Relaxed structures from a DFT study of Si2Cl6 adsorbed on β-Si3N4(0001) with 6.0 F and 6.0 NH per nm²

They can include metastable forms and reference structures, such as a clean host or a free molecule. Learned potentials proposed many of the starting structures, and made any amorphous part.

A slab (Cl6F9H27N60Si47), relaxed in r2SCAN+rVV10 with the first 60 atoms held:
149
Lattice="13.1581 0 0 -6.5791 11.3953 0 0 0 29" pbc="T T F"
H 10.907 0.976 5
H 6.859 1.361 5
H 1.971 1.461 5
H 4.328 4.775 5
H 0.28 5.159 5
H 8.55 5.26 5
H -2.251 8.573 5
H 6.859 8.957 5
H 1.971 9.058 5
H 4.546 1.866 5.36
H -0.657 2.727 5.36
H 9.268 3.005 5.359
H -2.033 5.664 5.36
H 5.922 6.525 5.36
H 2.689 6.803 5.359
H 4.546 9.463 5.36
H -0.657 10.323 5.36
H -3.89 10.602 5.359
N 8.772 0 6.197
Si 10.487 0.212 6.197
Si 7.731 1.379 6.197
Si 1.52 2.207 6.197
N -0.203 2.392 6.197
N 4.609 2.426 6.197
N 8.752 2.779 6.197
N 2.193 3.798 6.197
Si 3.908 4.011 6.197
Si 1.152 5.177 6.197
Si 8.099 6.006 6.197
N -1.97 6.225 6.197
N 6.376 6.191 6.197
N 2.173 6.577 6.197
N -4.386 7.597 6.197
Si -2.672 7.809 6.197
Si 7.731 8.975 6.197
Si 1.52 9.804 6.197
N -0.203 9.989 6.197
N 4.609 10.023 6.197
N -4.406 10.375 6.197
N 4.386 0 7.649
N 10.985 1.02 7.649
N 1.97 1.372 7.649
N 6.782 1.406 7.649
Si 5.059 1.591 7.649
Si -1.152 2.42 7.649
Si 9.251 3.586 7.649
N -2.193 3.799 7.649
N 4.406 4.818 7.649
N 0.203 5.205 7.649
N 8.549 5.171 7.649
Si -1.52 5.389 7.649
Si 5.427 6.218 7.649
Si 2.672 7.384 7.649
N 4.386 7.597 7.649
N -2.173 8.617 7.649
N 1.97 8.969 7.649
N 6.782 9.003 7.649
Si 5.059 9.188 7.649
Si -1.152 10.017 7.649
Si -3.908 11.183 7.649
N 8.772 0 9.104
Si 10.488 0.202 9.092
Si 7.738 1.385 9.092
Si 1.509 2.21 9.093
N -0.219 2.387 9.104
N 4.622 2.415 9.106
N 8.754 2.794 9.105
N 2.193 3.797 9.104
Si 3.909 3.999 9.091
Si 1.159 5.183 9.092
Si 8.089 6.01 9.093
N -1.959 6.215 9.104
N 6.361 6.185 9.104
N 2.177 6.591 9.103
N -4.386 7.597 9.105
Si -2.669 7.8 9.093
Si 7.74 8.983 9.093
Si 1.509 9.808 9.091
N -0.219 9.984 9.105
N 4.622 10.013 9.104
N -4.402 10.392 9.105
N 10.948 1.028 10.536
N 1.992 1.397 10.537
N 6.793 1.369 10.538
N 4.37 4.827 10.533
N 0.211 5.169 10.534
N 8.572 5.197 10.538
N -2.207 8.626 10.538
N 1.998 8.995 10.531
N 6.795 8.969 10.537
Si 5.077 1.591 10.576
Si -1.167 2.408 10.568
Si 9.24 3.602 10.572
Si -1.505 5.388 10.57
Si 5.418 6.203 10.572
Si 2.665 7.399 10.569
Si 5.078 9.184 10.57
Si -1.159 10.003 10.575
Si -3.913 11.198 10.573
N 4.388 0.001 10.68
N 10.961 3.799 10.671
N 4.387 7.596 10.675
N -0.148 2.359 11.942
N 8.683 2.744 11.948
N 6.438 6.149 11.948
N -1.967 6.298 11.946
N 2.105 6.54 11.941
N -0.135 9.944 11.948
N 4.617 10.096 11.945
N -4.466 10.339 11.948
Si 10.47 0.228 11.981
Si 7.732 1.345 11.978
Si 1.537 2.218 11.978
N 4.614 2.506 11.951
Si 3.879 4.031 11.977
Si 1.144 5.147 11.979
Si 8.126 6.016 11.984
Si -2.693 7.827 11.983
Si 7.728 8.947 11.983
Si 1.553 9.81 11.978
N 2.188 3.796 12.131
N -4.385 7.596 12.136
N 2.198 11.392 12.137
H 4.62 1.976 12.816
H -0.613 2.598 12.809
H 9.116 3.03 12.819
H -1.945 5.773 12.811
H 5.975 6.409 12.81
H 2.557 6.814 12.805
H 4.639 9.571 12.81
H -0.599 10.184 12.817
H -3.996 10.599 12.807
F 6.762 1.309 13.249
F 4.317 4.906 13.238
F 2.083 8.977 13.232
F 10.938 1.068 13.253
F 2.016 1.398 13.257
F 0.186 5.124 13.254
F 8.631 5.196 13.255
F -2.232 8.669 13.257
F 6.766 8.92 13.254
Cl 4.228 0.462 15.02
Cl 6.149 3.728 15.328
Cl 0.439 10.126 15.512
Cl 8.972 1.972 15.553
Si 5.867 0.247 16.224
Si 7.109 2.25 16.331
Cl -1.369 11.154 18.086
Cl 7.304 2.786 18.285

A slab (Cl6F9H27N60Si47), relaxed in r2SCAN+rVV10 with the first 60 atoms held:
149
Lattice="13.1581 0 0 -6.5791 11.3953 0 0 0 29" pbc="T T F"
H 10.907 0.976 5
H 6.859 1.361 5
H 1.971 1.461 5
H 4.328 4.775 5
H 0.28 5.159 5
H 8.55 5.26 5
H -2.251 8.573 5
H 6.859 8.957 5
H 1.971 9.058 5
H 4.546 1.866 5.36
H -0.657 2.727 5.36
H 9.268 3.005 5.359
H -2.033 5.664 5.36
H 5.922 6.525 5.36
H 2.689 6.803 5.359
H 4.546 9.463 5.36
H -0.657 10.323 5.36
H -3.89 10.602 5.359
N 8.772 0 6.197
Si 10.487 0.212 6.197
Si 7.731 1.379 6.197
Si 1.52 2.207 6.197
N -0.203 2.392 6.197
N 4.609 2.426 6.197
N 8.752 2.779 6.197
N 2.193 3.798 6.197
Si 3.908 4.011 6.197
Si 1.152 5.177 6.197
Si 8.099 6.006 6.197
N -1.97 6.225 6.197
N 6.376 6.191 6.197
N 2.173 6.577 6.197
N -4.386 7.597 6.197
Si -2.672 7.809 6.197
Si 7.731 8.975 6.197
Si 1.52 9.804 6.197
N -0.203 9.989 6.197
N 4.609 10.023 6.197
N -4.406 10.375 6.197
N 4.386 0 7.649
N 10.985 1.02 7.649
N 1.97 1.372 7.649
N 6.782 1.406 7.649
Si 5.059 1.591 7.649
Si -1.152 2.42 7.649
Si 9.251 3.586 7.649
N -2.193 3.799 7.649
N 4.406 4.818 7.649
N 0.203 5.205 7.649
N 8.549 5.171 7.649
Si -1.52 5.389 7.649
Si 5.427 6.218 7.649
Si 2.672 7.384 7.649
N 4.386 7.597 7.649
N -2.173 8.617 7.649
N 1.97 8.969 7.649
N 6.782 9.003 7.649
Si 5.059 9.188 7.649
Si -1.152 10.017 7.649
Si -3.908 11.183 7.649
N 8.772 0 9.104
Si 10.489 0.203 9.093
Si 7.739 1.385 9.093
Si 1.51 2.211 9.091
N -0.219 2.387 9.105
N 4.621 2.416 9.104
N 8.756 2.794 9.104
N 2.193 3.799 9.103
Si 3.91 4.001 9.092
Si 1.16 5.184 9.092
Si 8.089 6.009 9.093
N -1.958 6.214 9.105
N 6.361 6.185 9.103
N 2.176 6.593 9.104
N -4.386 7.597 9.103
Si -2.67 7.799 9.092
Si 7.739 8.982 9.092
Si 1.51 9.808 9.092
N -0.219 9.985 9.104
N 4.621 10.013 9.104
N -4.404 10.391 9.105
N 10.949 1.028 10.538
N 1.996 1.4 10.535
N 6.792 1.371 10.537
N 4.371 4.828 10.535
N 0.214 5.171 10.537
N 8.575 5.196 10.536
N -2.209 8.626 10.535
N 1.994 8.995 10.536
N 6.792 8.968 10.535
Si 5.076 1.589 10.571
Si -1.161 2.404 10.573
Si 9.245 3.601 10.572
Si -1.502 5.386 10.571
Si 5.418 6.206 10.57
Si 2.666 7.401 10.571
Si 5.076 9.187 10.571
Si -1.164 10.005 10.569
Si -3.917 11.199 10.573
N 4.383 0.001 10.674
N -2.192 3.797 10.675
N 4.387 7.598 10.672
N -0.137 2.348 11.948
N 4.613 2.502 11.945
N 8.686 2.743 11.946
N 6.44 6.153 11.942
N -1.966 6.298 11.945
N 2.11 6.544 11.946
N -0.143 9.954 11.943
N 4.613 10.097 11.945
N -4.479 10.343 11.95
Si 10.465 0.23 11.984
Si 7.726 1.349 11.982
Si 1.551 2.222 11.977
Si 3.887 4.031 11.981
Si 1.148 5.152 11.982
Si 8.126 6.015 11.981
Si -2.692 7.826 11.979
Si 7.727 8.944 11.977
Si 1.542 9.815 11.979
N 2.194 3.802 12.131
N -4.384 7.597 12.129
N 2.193 11.394 12.136
H 4.641 1.98 12.812
H -0.604 2.581 12.816
H 9.127 3.026 12.812
H -1.942 5.775 12.812
H 5.982 6.417 12.807
H 2.552 6.828 12.812
H 4.626 9.575 12.813
H -0.609 10.192 12.81
H -4.042 10.626 12.819
F 2.069 1.408 13.248
F 6.758 8.903 13.25
F 10.921 1.079 13.253
F 6.766 1.327 13.255
F 4.346 4.87 13.256
F 0.19 5.127 13.255
F 8.632 5.198 13.253
F -2.227 8.67 13.25
F 2.025 8.989 13.254
Cl -6.195 11.354 15.335
Cl 6.118 6.443 15.447
Cl 4.12 9.623 15.424
Cl -4.183 8.145 15.692
Si 5.914 9.94 16.345
Si 7.109 7.912 16.46
Cl 5.554 10.608 18.232
Cl 7.26 7.335 18.405

A slab (Cl6F9H27N60Si47), relaxed in r2SCAN+rVV10 with the first 60 atoms held:
149
Lattice="13.1581 0 0 -6.5791 11.3953 0 0 0 29" pbc="T T F"
H 10.907 0.976 5
H 6.859 1.361 5
H 1.971 1.461 5
H 4.328 4.775 5
H 0.28 5.159 5
H 8.55 5.26 5
H -2.251 8.573 5
H 6.859 8.957 5
H 1.971 9.058 5
H 4.546 1.866 5.36
H -0.657 2.727 5.36
H 9.268 3.005 5.359
H -2.033 5.664 5.36
H 5.922 6.525 5.36
H 2.689 6.803 5.359
H 4.546 9.463 5.36
H -0.657 10.323 5.36
H -3.89 10.602 5.359
N 8.772 0 6.197
Si 10.487 0.212 6.197
Si 7.731 1.379 6.197
Si 1.52 2.207 6.197
N -0.203 2.392 6.197
N 4.609 2.426 6.197
N 8.752 2.779 6.197
N 2.193 3.798 6.197
Si 3.908 4.011 6.197
Si 1.152 5.177 6.197
Si 8.099 6.006 6.197
N -1.97 6.225 6.197
N 6.376 6.191 6.197
N 2.173 6.577 6.197
N -4.386 7.597 6.197
Si -2.672 7.809 6.197
Si 7.731 8.975 6.197
Si 1.52 9.804 6.197
N -0.203 9.989 6.197
N 4.609 10.023 6.197
N -4.406 10.375 6.197
N 4.386 0 7.649
N 10.985 1.02 7.649
N 1.97 1.372 7.649
N 6.782 1.406 7.649
Si 5.059 1.591 7.649
Si -1.152 2.42 7.649
Si 9.251 3.586 7.649
N -2.193 3.799 7.649
N 4.406 4.818 7.649
N 0.203 5.205 7.649
N 8.549 5.171 7.649
Si -1.52 5.389 7.649
Si 5.427 6.218 7.649
Si 2.672 7.384 7.649
N 4.386 7.597 7.649
N -2.173 8.617 7.649
N 1.97 8.969 7.649
N 6.782 9.003 7.649
Si 5.059 9.188 7.649
Si -1.152 10.017 7.649
Si -3.908 11.183 7.649
N 8.772 -0.001 9.104
Si 10.488 0.202 9.091
Si 7.739 1.385 9.092
Si 1.51 2.212 9.092
N -0.218 2.388 9.104
N 4.62 2.416 9.104
N 8.755 2.794 9.104
N 2.193 3.799 9.104
Si 3.91 4.001 9.093
Si 1.16 5.185 9.093
Si 8.088 6.01 9.092
N -1.958 6.214 9.105
N 6.359 6.186 9.105
N 2.177 6.593 9.106
N -4.387 7.597 9.104
Si -2.67 7.799 9.093
Si 7.738 8.983 9.092
Si 1.51 9.807 9.093
N -0.218 9.983 9.105
N 4.621 10.013 9.104
N -4.404 10.391 9.104
N 10.95 1.029 10.532
N 1.995 1.398 10.536
N 6.792 1.37 10.535
N 4.372 4.827 10.537
N 0.214 5.171 10.537
N 8.572 5.197 10.535
N -2.209 8.624 10.537
N 1.994 8.996 10.538
N 6.791 8.972 10.536
Si 5.076 1.586 10.569
Si -1.162 2.407 10.57
Si 9.243 3.602 10.571
Si -1.503 5.388 10.572
Si 5.418 6.206 10.574
Si 2.665 7.401 10.573
Si 5.074 9.189 10.573
Si -1.162 10.001 10.571
Si -3.915 11.198 10.57
N -2.194 3.799 10.675
N 4.386 7.599 10.677
N -2.194 11.393 10.671
N -0.139 2.352 11.945
N 4.609 2.495 11.943
N 8.683 2.744 11.944
N 6.439 6.154 11.949
N -1.967 6.3 11.948
N 2.109 6.543 11.949
N -0.142 9.949 11.947
N 4.609 10.102 11.948
N -4.472 10.342 11.946
Si 10.461 0.236 11.977
Si 7.724 1.351 11.981
Si 1.547 2.218 11.98
Si 3.886 4.024 11.979
Si 1.149 5.15 11.983
Si 8.125 6.016 11.98
Si -2.695 7.828 11.983
Si 7.728 8.948 11.977
Si 1.545 9.815 11.983
N 8.77 0.001 12.136
N 2.193 3.798 12.131
N -4.387 7.598 12.131
H 4.64 1.974 12.811
H -0.605 2.598 12.81
H 9.133 3.021 12.808
H -1.943 5.775 12.813
H 5.982 6.432 12.81
H 2.545 6.834 12.816
H 4.578 9.561 12.805
H -0.609 10.19 12.813
H -4.024 10.616 12.812
F 10.911 1.114 13.232
F 8.638 5.193 13.248
F 6.759 8.922 13.249
F 6.763 1.326 13.254
F 2.05 1.4 13.255
F 4.351 4.851 13.258
F 0.188 5.123 13.256
F -2.24 8.672 13.258
F 2.045 8.997 13.257
Cl 4.597 7.274 14.976
Cl -4.923 10.546 15.585
Cl 4.42 10.534 15.566
Cl 8.338 7.211 15.714
Si 5.146 8.767 16.259
Si 7.488 8.883 16.491
Cl 4.314 8.358 18.068
Cl 7.921 8.992 18.477

A slab (Cl6F9H27N60Si47), relaxed in r2SCAN+rVV10 with the first 60 atoms held:
149
Lattice="13.1581 0 0 -6.5791 11.3953 0 0 0 29" pbc="T T F"
H 10.907 0.976 5
H 6.859 1.361 5
H 1.971 1.461 5
H 4.328 4.775 5
H 0.28 5.159 5
H 8.55 5.26 5
H -2.251 8.573 5
H 6.859 8.957 5
H 1.971 9.058 5
H 4.546 1.866 5.36
H -0.657 2.727 5.36
H 9.268 3.005 5.359
H -2.033 5.664 5.36
H 5.922 6.525 5.36
H 2.689 6.803 5.359
H 4.546 9.463 5.36
H -0.657 10.323 5.36
H -3.89 10.602 5.359
N 8.772 0 6.197
Si 10.487 0.212 6.197
Si 7.731 1.379 6.197
Si 1.52 2.207 6.197
N -0.203 2.392 6.197
N 4.609 2.426 6.197
N 8.752 2.779 6.197
N 2.193 3.798 6.197
Si 3.908 4.011 6.197
Si 1.152 5.177 6.197
Si 8.099 6.006 6.197
N -1.97 6.225 6.197
N 6.376 6.191 6.197
N 2.173 6.577 6.197
N -4.386 7.597 6.197
Si -2.672 7.809 6.197
Si 7.731 8.975 6.197
Si 1.52 9.804 6.197
N -0.203 9.989 6.197
N 4.609 10.023 6.197
N -4.406 10.375 6.197
N 4.386 0 7.649
N 10.985 1.02 7.649
N 1.97 1.372 7.649
N 6.782 1.406 7.649
Si 5.059 1.591 7.649
Si -1.152 2.42 7.649
Si 9.251 3.586 7.649
N -2.193 3.799 7.649
N 4.406 4.818 7.649
N 0.203 5.205 7.649
N 8.549 5.171 7.649
Si -1.52 5.389 7.649
Si 5.427 6.218 7.649
Si 2.672 7.384 7.649
N 4.386 7.597 7.649
N -2.173 8.617 7.649
N 1.97 8.969 7.649
N 6.782 9.003 7.649
Si 5.059 9.188 7.649
Si -1.152 10.017 7.649
Si -3.908 11.183 7.649
N 8.772 0 9.103
Si 10.488 0.202 9.092
Si 7.739 1.385 9.092
Si 1.51 2.211 9.092
N -0.219 2.388 9.104
N 4.621 2.416 9.104
N 8.755 2.794 9.105
N 2.193 3.799 9.104
Si 3.91 4.001 9.093
Si 1.159 5.184 9.093
Si 8.089 6.01 9.091
N -1.958 6.215 9.104
N 6.361 6.185 9.105
N 2.177 6.592 9.104
N -4.386 7.597 9.104
Si -2.669 7.8 9.092
Si 7.739 8.983 9.092
Si 1.51 9.807 9.093
N -0.218 9.984 9.103
N 4.621 10.012 9.105
N -4.403 10.391 9.104
N 10.949 1.029 10.535
N 1.994 1.398 10.536
N 6.792 1.371 10.535
N 4.371 4.826 10.538
N 0.213 5.169 10.536
N 8.575 5.198 10.535
N -2.207 8.627 10.535
N 1.996 8.994 10.536
N 6.793 8.969 10.537
Si 5.076 1.59 10.571
Si -1.164 2.408 10.569
Si 9.241 3.602 10.573
Si -1.503 5.388 10.571
Si 5.418 6.203 10.573
Si 2.666 7.399 10.572
Si 5.077 9.185 10.571
Si -1.161 10.004 10.57
Si -3.913 11.199 10.571
N 4.386 0.001 10.673
N 10.962 3.799 10.674
N 4.388 7.596 10.676
N -0.144 2.358 11.942
N 4.613 2.501 11.945
N 8.679 2.746 11.95
N 6.442 6.147 11.948
N -1.966 6.301 11.945
N 2.107 6.541 11.946
N -0.139 9.952 11.942
N 4.614 10.097 11.945
N -4.469 10.342 11.946
Si 10.466 0.23 11.978
Si 7.727 1.347 11.978
Si 1.542 2.218 11.979
Si 3.885 4.028 11.984
Si 1.147 5.147 11.982
Si 8.13 6.02 11.977
Si -2.692 7.83 11.981
Si 7.727 8.95 11.981
Si 1.547 9.813 11.981
N 8.774 0 12.129
N 2.193 3.796 12.136
N -4.384 7.601 12.131
H 4.621 1.976 12.812
H -0.609 2.597 12.809
H 9.121 3.026 12.818
H -1.94 5.778 12.812
H 5.976 6.385 12.815
H 2.547 6.824 12.812
H 4.635 9.574 12.812
H -0.596 10.216 12.807
H -4.023 10.622 12.811
F 10.932 1.074 13.249
F 6.757 1.306 13.249
F 8.649 5.206 13.248
F 2.025 1.391 13.253
F 4.341 4.879 13.253
F 0.187 5.125 13.255
F -2.233 8.669 13.256
F 6.769 8.924 13.255
F 2.054 8.996 13.253
Cl 6.938 3.771 15.32
Cl 4.113 2.009 15.413
Cl -0.431 10.244 15.46
Cl 8.983 0.589 15.689
Si 5.902 2.351 16.335
Si 7.12 0.338 16.46
Cl 5.533 3.024 18.219
Cl 0.704 11.173 18.409
